Relaxed structures from a DFT study of the etch step (*Si)2(*SiH)SiH + H2O(g) + H2O(g) → (*Si)2SiH(OH) + *SiH2 + H2O(g) (H2O breaking the Si-Si dimer bond, with a second H2O as the proton's relay) on Si(100)-(2×1), with one H on each dimer atom

They can include metastable forms and reference structures, such as a clean host or a free molecule. Learned potentials proposed many of the starting structures, and made any amorphous part.

A slab (H28O2Si56), relaxed in r2SCAN+rVV10 with the first 32 atoms held:
86
Lattice="10.8715 0 0 0 10.8715 0 0 0 25" pbc="T T F"
H 0.806 0.806 6.005
H 6.239 0.804 6
H 1.912 1.912 6.005
H 7.35 1.914 6
H 3.524 3.524 6.005
H 8.957 3.522 6
H 4.63 4.63 6.005
H 10.068 4.632 6
H 0.804 6.239 6
H 6.242 6.242 6.005
H 7.348 7.348 6.005
H 1.914 7.35 6
H 3.522 8.957 6
H 8.959 8.959 6.005
H 4.632 10.068 6
H 10.066 10.066 6.005
Si 0 0 6.928
Si 5.436 0 6.928
Si 2.718 2.718 6.928
Si 8.154 2.718 6.928
Si 0 5.436 6.928
Si 5.436 5.436 6.928
Si 2.718 8.154 6.928
Si 8.154 8.154 6.928
Si 4.077 1.359 8.287
Si 9.513 1.359 8.287
Si 1.359 4.077 8.287
Si 6.795 4.077 8.287
Si 4.077 6.795 8.287
Si 9.513 6.795 8.287
Si 1.359 9.513 8.287
Si 6.795 9.513 8.287
Si 8.125 0.025 9.641
Si 5.457 2.695 9.645
Si 10.853 2.741 9.644
Si 8.179 5.412 9.644
Si 2.695 5.454 9.644
Si 0.024 8.128 9.643
Si 5.411 8.182 9.641
Si 2.741 10.85 9.645
Si 1.366 1.364 10.924
Si 4.072 4.07 10.924
Si 6.794 6.799 10.909
Si 9.507 9.513 10.909
Si 6.791 1.359 11.086
Si 9.52 4.077 11.084
Si 1.359 6.787 11.083
Si 4.078 9.516 11.086
Si 10.862 0.004 12.218
Si 5.432 5.445 12.22
Si 8.156 8.151 12.229
Si 2.73 2.706 12.26
Si 5.429 0.007 12.495
Si 8.155 2.721 12.476
Si 0.01 5.426 12.495
Si 2.717 8.15 12.475
Si 9.592 1.291 13.721
Si 6.714 4.159 13.698
Si 4.142 6.711 13.722
Si 9.438 6.868 13.723
Si 6.87 9.437 13.717
Si 1.275 9.59 13.694
Si 4.012 1.431 13.775
Si 1.449 3.994 13.75
Si 2.199 0.479 14.945
Si 7.646 5.935 14.932
Si 5.944 7.638 14.923
Si 10.372 8.66 14.931
Si 8.668 10.361 14.924
Si 0.513 2.196 14.957
Si 4.956 3.24 14.958
Si 3.241 4.925 14.971
H 5.455 2.925 16.323
H 8.012 5.556 16.33
H 5.568 8.017 16.326
H 10.753 8.295 16.328
H 8.292 10.737 16.328
H 2.502 10.855 16.317
H 0.118 2.559 16.352
H 2.867 5.331 16.356
O 5.233 0.18 16.843
H 6.187 0.314 16.842
H 5.122 10.097 16.763
H 3.882 1.583 17.405
O 3.26 2.32 17.497
H 2.509 1.947 17.967

A slab (H28O2Si56), relaxed in r2SCAN+rVV10 with the first 32 atoms held:
86
Lattice="10.8715 0 0 0 10.8715 0 0 0 25" pbc="T T F"
H 0.806 0.806 6.005
H 6.239 0.804 6
H 1.912 1.912 6.005
H 7.35 1.914 6
H 3.524 3.524 6.005
H 8.957 3.522 6
H 4.63 4.63 6.005
H 10.068 4.632 6
H 0.804 6.239 6
H 6.242 6.242 6.005
H 7.348 7.348 6.005
H 1.914 7.35 6
H 3.522 8.957 6
H 8.959 8.959 6.005
H 4.632 10.068 6
H 10.066 10.066 6.005
Si 0 0 6.928
Si 5.436 0 6.928
Si 2.718 2.718 6.928
Si 8.154 2.718 6.928
Si 0 5.436 6.928
Si 5.436 5.436 6.928
Si 2.718 8.154 6.928
Si 8.154 8.154 6.928
Si 4.077 1.359 8.287
Si 9.513 1.359 8.287
Si 1.359 4.077 8.287
Si 6.795 4.077 8.287
Si 4.077 6.795 8.287
Si 9.513 6.795 8.287
Si 1.359 9.513 8.287
Si 6.795 9.513 8.287
Si 8.129 0.023 9.643
Si 5.458 2.694 9.644
Si 10.851 2.741 9.644
Si 8.18 5.412 9.642
Si 2.694 5.457 9.644
Si 0.022 8.129 9.644
Si 5.412 8.18 9.642
Si 2.741 10.851 9.644
Si 1.361 1.361 10.921
Si 4.073 4.072 10.919
Si 6.797 6.797 10.91
Si 9.511 9.512 10.916
Si 6.793 1.358 11.085
Si 9.516 4.076 11.084
Si 1.358 6.792 11.084
Si 4.077 9.517 11.084
Si -0.001 -0.001 12.229
Si 2.719 2.715 12.248
Si 5.438 5.437 12.218
Si 8.152 8.153 12.233
Si 5.431 0.005 12.493
Si 8.157 2.716 12.48
Si 0.003 5.431 12.491
Si 2.715 8.157 12.477
Si 9.593 1.283 13.722
Si 3.996 1.434 13.75
Si 1.435 3.996 13.745
Si 6.714 4.151 13.708
Si 4.151 6.716 13.703
Si 9.438 6.872 13.725
Si 6.871 9.438 13.727
Si 1.286 9.595 13.719
Si 4.937 3.233 14.948
Si 3.232 4.938 14.941
Si 7.641 5.938 14.93
Si 5.937 7.639 14.93
Si 10.369 8.663 14.938
Si 8.665 10.365 14.941
Si 2.209 0.496 14.968
Si 0.507 2.199 14.958
H 2.57 0.063 16.346
H 0.08 2.571 16.34
H 5.382 2.862 16.322
H 2.851 5.398 16.309
H 8.003 5.556 16.331
H 5.553 7.997 16.332
H 10.746 8.286 16.334
H 8.289 10.742 16.336
O 2.843 2.712 17.377
H 3.402 3.366 17.834
H 2.035 2.664 17.894
H 4.424 5.475 17.961
H 5.483 4.442 18.323
O 4.57 4.691 18.5

A slab (H28O2Si56), relaxed in r2SCAN+rVV10 with the first 32 atoms held:
86
Lattice="10.8715 0 0 0 10.8715 0 0 0 25" pbc="T T F"
H 0.806 0.806 6.005
H 6.239 0.804 6
H 1.912 1.912 6.005
H 7.35 1.914 6
H 3.524 3.524 6.005
H 8.957 3.522 6
H 4.63 4.63 6.005
H 10.068 4.632 6
H 0.804 6.239 6
H 6.242 6.242 6.005
H 7.348 7.348 6.005
H 1.914 7.35 6
H 3.522 8.957 6
H 8.959 8.959 6.005
H 4.632 10.068 6
H 10.066 10.066 6.005
Si 0 0 6.928
Si 5.436 0 6.928
Si 2.718 2.718 6.928
Si 8.154 2.718 6.928
Si 0 5.436 6.928
Si 5.436 5.436 6.928
Si 2.718 8.154 6.928
Si 8.154 8.154 6.928
Si 4.077 1.359 8.287
Si 9.513 1.359 8.287
Si 1.359 4.077 8.287
Si 6.795 4.077 8.287
Si 4.077 6.795 8.287
Si 9.513 6.795 8.287
Si 1.359 9.513 8.287
Si 6.795 9.513 8.287
Si 8.125 0.025 9.641
Si 5.457 2.696 9.645
Si 10.853 2.741 9.644
Si 8.179 5.412 9.644
Si 2.695 5.454 9.644
Si 0.024 8.128 9.643
Si 5.411 8.182 9.641
Si 2.74 10.85 9.645
Si 1.366 1.364 10.925
Si 4.072 4.071 10.925
Si 6.794 6.799 10.909
Si 9.507 9.514 10.909
Si 6.792 1.359 11.085
Si 9.52 4.077 11.083
Si 1.359 6.787 11.083
Si 4.077 9.516 11.084
Si 10.861 0.004 12.219
Si 5.432 5.446 12.22
Si 8.156 8.151 12.229
Si 2.73 2.707 12.261
Si 5.429 0.007 12.491
Si 8.156 2.721 12.476
Si 0.01 5.426 12.496
Si 2.717 8.15 12.474
Si 9.593 1.291 13.722
Si 6.715 4.16 13.696
Si 4.142 6.712 13.721
Si 9.438 6.868 13.723
Si 6.869 9.438 13.716
Si 1.275 9.589 13.693
Si 4.012 1.43 13.773
Si 1.448 3.994 13.752
Si 2.199 0.478 14.945
Si 7.645 5.936 14.932
Si 5.943 7.64 14.923
Si 10.372 8.661 14.931
Si 8.667 10.362 14.924
Si 0.513 2.195 14.959
Si 4.957 3.241 14.955
Si 3.242 4.927 14.971
H 5.459 2.925 16.318
H 8.011 5.557 16.33
H 5.567 8.021 16.326
H 10.753 8.296 16.328
H 8.29 10.739 16.328
H 2.506 10.852 16.315
H 0.117 2.557 16.353
H 2.871 5.334 16.356
H 5.107 10.142 16.805
O 5.2 0.221 16.932
H 6.149 0.38 16.902
H 3.844 1.622 17.392
O 3.216 2.361 17.441
H 2.482 2.027 17.963

A slab (H26OSi56), relaxed in r2SCAN+rVV10 with the first 32 atoms held:
83
Lattice="10.8715 0 0 0 10.8715 0 0 0 25" pbc="T T F"
H 0.806 0.806 6.005
H 6.239 0.804 6
H 1.912 1.912 6.005
H 7.35 1.914 6
H 3.524 3.524 6.005
H 8.957 3.522 6
H 4.63 4.63 6.005
H 10.068 4.632 6
H 0.804 6.239 6
H 6.242 6.242 6.005
H 7.348 7.348 6.005
H 1.914 7.35 6
H 3.522 8.957 6
H 8.959 8.959 6.005
H 4.632 10.068 6
H 10.066 10.066 6.005
Si 0 0 6.928
Si 5.436 0 6.928
Si 2.718 2.718 6.928
Si 8.154 2.718 6.928
Si 0 5.436 6.928
Si 5.436 5.436 6.928
Si 2.718 8.154 6.928
Si 8.154 8.154 6.928
Si 4.077 1.359 8.287
Si 9.513 1.359 8.287
Si 1.359 4.077 8.287
Si 6.795 4.077 8.287
Si 4.077 6.795 8.287
Si 9.513 6.795 8.287
Si 1.359 9.513 8.287
Si 6.795 9.513 8.287
Si 8.13 0.023 9.641
Si 5.461 2.692 9.645
Si 10.868 2.734 9.643
Si 8.158 5.42 9.643
Si 2.692 5.461 9.645
Si 0.022 8.131 9.642
Si 5.42 8.158 9.644
Si 2.734 10.867 9.644
Si 4.077 4.076 10.916
Si 9.512 9.514 10.916
Si 1.387 1.387 10.964
Si 9.514 4.077 11.038
Si 6.768 6.767 10.962
Si 4.075 9.512 11.039
Si 6.797 1.355 11.084
Si 1.356 6.798 11.084
Si 0.004 0.005 12.232
Si 8.148 8.15 12.231
Si 2.762 2.76 12.303
Si 5.396 5.391 12.299
Si 8.186 2.727 12.448
Si 10.842 5.428 12.451
Si 2.726 8.183 12.453
Si 5.423 10.842 12.451
Si 9.593 1.288 13.717
Si 4.033 1.395 13.735
Si 1.392 4.026 13.735
Si 6.761 4.118 13.729
Si 4.121 6.75 13.732
Si 9.434 6.871 13.717
Si 6.865 9.436 13.716
Si 1.284 9.593 13.718
Si 2.212 0.504 14.948
Si 7.652 5.938 14.941
Si 5.944 7.644 14.941
Si 10.359 8.668 14.929
Si 8.659 10.367 14.927
Si 0.503 2.209 14.955
Si 2.538 5.599 15.045
Si 5.548 2.61 15.058
H 1.53 6.654 15.385
H 6.537 1.622 15.584
H 4.902 3.259 16.224
H 2.575 0.12 16.344
H 0.117 2.571 16.35
H 8.029 5.578 16.341
H 5.581 8.02 16.343
H 10.717 8.308 16.332
H 8.294 10.731 16.328
O 3.079 4.906 16.446
H 3.536 5.475 17.07

A slab (H26OSi56), relaxed in r2SCAN+rVV10 with the first 32 atoms held:
83
Lattice="10.8715 0 0 0 10.8715 0 0 0 25" pbc="T T F"
H 0.806 0.806 6.006
H 6.239 0.804 6
H 1.912 1.912 6.006
H 7.35 1.914 6
H 3.524 3.524 6.006
H 8.957 3.522 6
H 4.63 4.63 6.006
H 10.068 4.632 6
H 0.804 6.239 6
H 6.242 6.242 6.006
H 7.348 7.348 6.006
H 1.914 7.35 6
H 3.522 8.957 6
H 8.959 8.959 6.006
H 4.632 10.068 6
H 10.066 10.066 6.006
Si 0 0 6.928
Si 5.436 0 6.928
Si 2.718 2.718 6.928
Si 8.154 2.718 6.928
Si 0 5.436 6.928
Si 5.436 5.436 6.928
Si 2.718 8.154 6.928
Si 8.154 8.154 6.928
Si 4.077 1.359 8.287
Si 9.513 1.359 8.287
Si 1.359 4.077 8.287
Si 6.795 4.077 8.287
Si 4.077 6.795 8.287
Si 9.513 6.795 8.287
Si 1.359 9.513 8.287
Si 6.795 9.513 8.287
Si 8.131 0.023 9.641
Si 5.461 2.693 9.645
Si 10.868 2.734 9.644
Si 8.159 5.42 9.644
Si 2.692 5.462 9.645
Si 0.023 8.131 9.642
Si 5.42 8.158 9.644
Si 2.734 10.867 9.644
Si 4.077 4.077 10.915
Si 9.513 9.513 10.915
Si 1.386 1.386 10.963
Si 9.516 4.08 11.039
Si 6.768 6.768 10.962
Si 4.074 9.51 11.039
Si 6.798 1.356 11.083
Si 1.356 6.798 11.085
Si 0.004 0.005 12.231
Si 8.15 8.15 12.231
Si 2.757 2.764 12.299
Si 5.39 5.397 12.299
Si 8.188 2.726 12.448
Si 5.428 10.838 12.448
Si 10.846 5.427 12.455
Si 2.727 8.18 12.455
Si 9.594 1.287 13.717
Si 4.022 1.385 13.723
Si 1.402 4.034 13.741
Si 6.769 4.132 13.722
Si 4.12 6.752 13.741
Si 9.435 6.871 13.718
Si 6.867 9.432 13.717
Si 1.283 9.591 13.718
Si 2.207 0.503 14.949
Si 7.651 5.947 14.949
Si 10.358 8.667 14.932
Si 8.659 10.367 14.927
Si 0.504 2.214 14.95
Si 5.559 2.595 15.02
Si 5.94 7.65 14.95
Si 2.557 5.597 15.083
H 1.535 6.618 15.449
H 6.534 1.62 15.59
H 4.933 3.221 16.224
H 2.579 0.122 16.344
H 0.119 2.571 16.347
H 8.032 5.574 16.343
H 5.583 8.034 16.347
H 10.719 8.307 16.333
H 8.292 10.733 16.327
H 3.779 4.377 16.54
O 3.097 5.057 16.541

A slab (H26OSi56), relaxed in r2SCAN+rVV10 with the first 32 atoms held:
83
Lattice="10.8715 0 0 0 10.8715 0 0 0 25" pbc="T T F"
H 0.806 0.806 6.005
H 6.239 0.804 6
H 1.912 1.912 6.005
H 7.35 1.914 6
H 3.524 3.524 6.005
H 8.957 3.522 6
H 4.63 4.63 6.005
H 10.068 4.632 6
H 0.804 6.239 6
H 6.242 6.242 6.005
H 7.348 7.348 6.005
H 1.914 7.35 6
H 3.522 8.957 6
H 8.959 8.959 6.005
H 4.632 10.068 6
H 10.066 10.066 6.005
Si 0 0 6.928
Si 5.436 0 6.928
Si 2.718 2.718 6.928
Si 8.154 2.718 6.928
Si 0 5.436 6.928
Si 5.436 5.436 6.928
Si 2.718 8.154 6.928
Si 8.154 8.154 6.928
Si 4.077 1.359 8.287
Si 9.513 1.359 8.287
Si 1.359 4.077 8.287
Si 6.795 4.077 8.287
Si 4.077 6.795 8.287
Si 9.513 6.795 8.287
Si 1.359 9.513 8.287
Si 6.795 9.513 8.287
Si 8.131 0.023 9.641
Si 5.461 2.692 9.645
Si 10.868 2.734 9.643
Si 8.158 5.42 9.643
Si 2.693 5.461 9.645
Si 0.023 8.131 9.642
Si 5.419 8.158 9.644
Si 2.733 10.867 9.644
Si 4.077 4.076 10.916
Si 9.513 9.514 10.916
Si 1.387 1.387 10.964
Si 9.514 4.078 11.037
Si 6.767 6.767 10.962
Si 4.075 9.511 11.04
Si 6.798 1.355 11.084
Si 1.357 6.798 11.085
Si 0.004 0.005 12.233
Si 8.148 8.151 12.23
Si 2.763 2.76 12.302
Si 5.397 5.39 12.3
Si 8.186 2.727 12.448
Si 10.842 5.428 12.45
Si 2.726 8.183 12.455
Si 5.422 10.843 12.45
Si 9.593 1.288 13.718
Si 4.033 1.396 13.736
Si 1.391 4.027 13.733
Si 6.762 4.117 13.73
Si 4.123 6.75 13.733
Si 9.435 6.872 13.715
Si 6.865 9.436 13.715
Si 1.284 9.594 13.721
Si 2.213 0.506 14.949
Si 7.654 5.938 14.941
Si 5.946 7.645 14.941
Si 10.358 8.668 14.929
Si 8.658 10.367 14.927
Si 0.504 2.211 14.955
Si 2.541 5.595 15.045
Si 5.552 2.604 15.059
H 1.535 6.648 15.394
H 6.544 1.614 15.575
H 4.917 3.245 16.236
H 2.576 0.123 16.346
H 0.117 2.573 16.349
H 8.031 5.579 16.341
H 5.585 8.021 16.343
H 10.713 8.307 16.333
H 8.291 10.73 16.327
O 3.082 4.889 16.438
H 3.643 5.413 17.014
